Relaxed structures from a DFT study of the reaction Cl* + H* → HCl(g) (recombinative desorption) at an adatom and the nearest rest atom (Ge-Cl and Ge-H) on otherwise clean Ge(111)-2×2 with adatoms

They can include metastable forms and reference structures, such as a clean host or a free molecule. Learned potentials proposed many of the starting structures, and made any amorphous part.

A slab (ClGe99H13), relaxed in r2SCAN+rVV10 with the first 36 atoms held:
113
Lattice="13.8573 0 0 6.9286 12.0007 0 0 0 27.5" pbc="T T F"
H 0 0 6
H 6.929 0 6
H 3.464 2 6
H 10.393 2 6
H 6.929 4 6
H 13.857 4 6
H 3.464 6 6
H 10.393 6 6
H 6.929 8.001 6
H 13.857 8.001 6
H 10.393 10.001 6
H 17.322 10.001 6
Ge 0 0 7.54
Ge 6.929 0 7.54
Ge 3.464 2 7.54
Ge 10.393 2 7.54
Ge 6.929 4 7.54
Ge 13.857 4 7.54
Ge 3.464 6 7.54
Ge 10.393 6 7.54
Ge 6.929 8.001 7.54
Ge 13.857 8.001 7.54
Ge 10.393 10.001 7.54
Ge 17.322 10.001 7.54
Ge 2.309 0 8.357
Ge 9.238 0 8.357
Ge 5.774 2 8.357
Ge 12.703 2 8.357
Ge 2.309 4 8.357
Ge 9.238 4 8.357
Ge 5.774 6 8.357
Ge 12.703 6 8.357
Ge 9.238 8.001 8.357
Ge 16.167 8.001 8.357
Ge 5.774 10.001 8.357
Ge 12.703 10.001 8.357
Ge 2.304 0.007 10.81
Ge 5.77 2 10.756
Ge 12.705 2.001 10.805
Ge 9.237 4.007 10.806
Ge 16.161 3.993 10.811
Ge 5.782 6.003 10.811
Ge 12.705 6.004 10.756
Ge 9.235 7.996 10.81
Ge 16.164 8.006 10.81
Ge 5.776 9.997 10.757
Ge 12.711 9.999 10.81
Ge 16.166 11.995 10.807
Ge 4.631 0.018 11.598
Ge 8.051 1.999 11.584
Ge 4.632 3.98 11.597
Ge 11.566 4.03 11.59
Ge 14.989 5.999 11.604
Ge 4.63 8.021 11.604
Ge 11.56 7.98 11.603
Ge 8.06 10.001 11.603
Ge 18.494 11.97 11.591
Ge 15.005 2 11.664
Ge 8.087 6 11.664
Ge 15.015 10 11.665
Ge 8.02 2.001 14.021
Ge 11.584 4.065 14.028
Ge 18.513 11.936 14.029
Ge 4.664 0.062 14.053
Ge 14.99 2.001 14.138
Ge 4.665 3.936 14.052
Ge 8.093 6.011 14.137
Ge 14.919 5.993 14.061
Ge 11.586 7.918 14.059
Ge 18.512 8.084 14.06
Ge 7.989 10.009 14.059
Ge 15.022 9.992 14.139
Ge 10.399 2 14.484
Ge 17.317 6.004 14.485
Ge 10.386 9.991 14.486
Ge 13.846 0.011 15.02
Ge 3.442 1.999 14.96
Ge 6.951 4.008 14.974
Ge 13.846 3.989 15.019
Ge 10.389 5.985 15.018
Ge 6.93 7.993 15.004
Ge 13.861 8.009 15.006
Ge 17.317 10.016 15.019
Ge 13.879 11.992 14.976
Ge 10.397 2.01 16.817
Ge 17.304 6.028 16.882
Ge 10.383 10.006 16.883
Ge 3.466 2.008 17.449
Ge 6.958 0.016 17.473
Ge 6.954 3.993 17.47
Ge 13.731 4.124 17.528
Ge 10.556 5.982 17.526
Ge 13.771 7.848 17.51
Ge 6.847 8.164 17.507
Ge 17.483 10.032 17.528
Ge 20.656 11.885 17.528
Ge 16.215 7.936 18.041
Ge 9.291 8.078 18.031
Ge 9.378 0.172 18.111
Ge 12.508 2.004 18.101
Ge 9.374 3.84 18.112
Ge 16.179 4.134 18.054
Ge 5.651 6.034 18.052
Ge 12.58 9.976 18.057
Ge 9.247 11.881 18.061
Ge 5.772 2.004 18.213
Ge 12.699 6.003 18.773
Ge 19.628 10.002 18.773
Ge 17.312 6.02 19.491
Ge 10.378 9.984 19.491
Ge 10.408 2.005 19.672
H 5.755 2.005 19.752
Cl 10.388 2.005 21.865

A slab (Ge99H12), relaxed in r2SCAN+rVV10 with the first 36 atoms held:
111
Lattice="13.8573 0 0 6.9286 12.0007 0 0 0 27.5" pbc="T T F"
H 0 0 6
H 6.929 0 6
H 3.464 2 6
H 10.393 2 6
H 6.929 4 6
H 13.857 4 6
H 3.464 6 6
H 10.393 6 6
H 6.929 8.001 6
H 13.857 8.001 6
H 10.393 10.001 6
H 17.322 10.001 6
Ge 0 0 7.54
Ge 6.929 0 7.54
Ge 3.464 2 7.54
Ge 10.393 2 7.54
Ge 6.929 4 7.54
Ge 13.857 4 7.54
Ge 3.464 6 7.54
Ge 10.393 6 7.54
Ge 6.929 8.001 7.54
Ge 13.857 8.001 7.54
Ge 10.393 10.001 7.54
Ge 17.322 10.001 7.54
Ge 2.309 0 8.357
Ge 9.238 0 8.357
Ge 5.774 2 8.357
Ge 12.703 2 8.357
Ge 2.309 4 8.357
Ge 9.238 4 8.357
Ge 5.774 6 8.357
Ge 12.703 6 8.357
Ge 9.238 8.001 8.357
Ge 16.167 8.001 8.357
Ge 5.774 10.001 8.357
Ge 12.703 10.001 8.357
Ge 2.305 0.008 10.807
Ge 5.774 2 10.76
Ge 12.711 2.001 10.808
Ge 2.305 3.993 10.808
Ge 9.233 4.008 10.807
Ge 5.782 6.001 10.808
Ge 12.702 6.001 10.76
Ge 9.234 7.993 10.808
Ge 16.162 8.009 10.807
Ge 5.774 10.001 10.76
Ge 12.711 10.001 10.808
Ge 16.162 11.994 10.808
Ge 4.631 0.019 11.596
Ge 8.061 2 11.596
Ge 4.631 3.98 11.596
Ge 11.559 4.02 11.596
Ge 14.989 6 11.596
Ge 4.631 8.02 11.596
Ge 11.56 7.98 11.596
Ge 8.061 10 11.596
Ge 18.488 11.98 11.596
Ge 1.155 2 11.669
Ge 8.084 6 11.669
Ge 15.012 10 11.669
Ge 4.66 0.074 14.047
Ge 7.998 2.002 14.047
Ge 4.662 3.927 14.046
Ge 11.589 4.075 14.047
Ge 14.927 6.002 14.047
Ge 11.59 7.927 14.046
Ge 18.518 8.075 14.047
Ge 7.998 10.002 14.047
Ge 18.519 11.927 14.046
Ge 15.011 2.002 14.144
Ge 8.083 6.002 14.144
Ge 15.011 10.002 14.144
Ge 10.394 1.999 14.476
Ge 3.465 5.999 14.477
Ge 10.394 9.999 14.477
Ge 0.004 0.007 15.002
Ge 3.456 2 15.002
Ge 6.933 4.007 15.002
Ge 13.861 3.995 15.001
Ge 10.385 6 15.002
Ge 6.932 7.995 15.001
Ge 13.861 8.007 15.002
Ge 17.314 10.001 15.002
Ge 13.86 11.995 15.001
Ge 10.384 2.016 16.867
Ge 17.313 6.016 16.868
Ge 10.384 10.017 16.868
Ge 6.842 0.151 17.503
Ge 3.63 2.01 17.503
Ge 6.838 3.861 17.503
Ge 13.77 4.151 17.503
Ge 10.559 6.01 17.503
Ge 13.766 7.862 17.503
Ge 6.842 8.151 17.503
Ge 17.488 10.01 17.503
Ge 20.695 11.862 17.503
Ge 9.289 0.098 18.026
Ge 12.593 2.005 18.027
Ge 9.285 3.919 18.031
Ge 16.218 4.098 18.027
Ge 5.664 6.006 18.027
Ge 16.214 7.92 18.032
Ge 9.289 8.099 18.027
Ge 12.593 10.006 18.027
Ge 9.285 11.92 18.032
Ge 5.772 2.004 18.76
Ge 12.701 6.004 18.76
Ge 19.629 10.004 18.76
Ge 10.39 2.005 19.459
Ge 17.319 6.005 19.46
Ge 10.39 10.005 19.46
